Relaxed structures: I41/amd YSi2(001) on Fm-3m VN(100)

1 cell of YSi2(001) on 2 of VN(100), with [100] along [001]; the film is strained by +3.7% and +3.7% in the plane and −5.8% along its normal. The learned potential PET-MAD placed the film on the substrate, for up to three pairs of terminations. DFT then relaxed up to 6 Å on each side of the interface, with the rest of the substrate held and the rest of the film rigid, and the same atoms of each slab alone.

The interface (12 N, 8 Si, 12 V and 4 Y atoms), relaxed in r2SCAN+rVV10:
36
Lattice="2.8987 2.8987 0 -2.8987 2.8987 0 0 0 38.4" pbc="T T F"
N -2.894 2.902 6.917
N 0.005 2.902 6.917
V -1.449 1.45 7.165
V 1.45 1.45 7.165
V 0.002 2.895 8.967
V 0.002 5.794 8.967
N -1.445 1.447 9.078
N -1.445 4.346 9.078
N 0 0 11.113
V -1.449 1.449 11.113
V 1.449 1.449 11.113
N 0 2.899 11.113
N -1.449 1.567 13.053
V 0.162 2.916 13.127
V 2.738 2.916 13.127
N -1.45 4.28 13.186
V 1.445 4.185 14.985
N -0.024 2.833 15.18
N 0.023 5.732 15.186
V 1.448 1.451 15.415
N 1.458 4.303 17.012
V 0.138 2.773 17.225
V -0.116 5.667 17.244
N -1.447 4.147 17.412
Si 1.434 4.236 18.906
Y -1.445 4.185 19.781
Si 1.305 3.992 21.325
Si -0.178 2.545 22.499
Y -0.199 5.403 23.645
Si -0.213 2.481 24.772
Si -1.653 3.941 25.886
Y 1.241 3.939 27.003
Si -1.655 3.938 28.169
Si -0.211 5.394 29.342
Y -0.205 2.49 30.558
Si -0.206 5.385 31.615

The strained slab of I41/amd YSi2(001) alone (8 Si and 4 Y atoms), relaxed in r2SCAN+rVV10:
12
Lattice="2.8987 2.8987 0 -2.8987 2.8987 0 0 0 25.6" pbc="T T F"
Si 1.299 4.053 6.522
Y -1.601 4.055 7.609
Si 1.296 4.057 8.777
Si -0.148 2.603 9.973
Y -0.15 5.501 11.146
Si -0.155 2.598 12.243
Si -1.595 4.058 13.358
Y 1.298 4.056 14.475
Si -1.597 4.054 15.64
Si -0.154 5.511 16.814
Y -0.147 2.607 18.03
Si -0.149 5.502 19.087
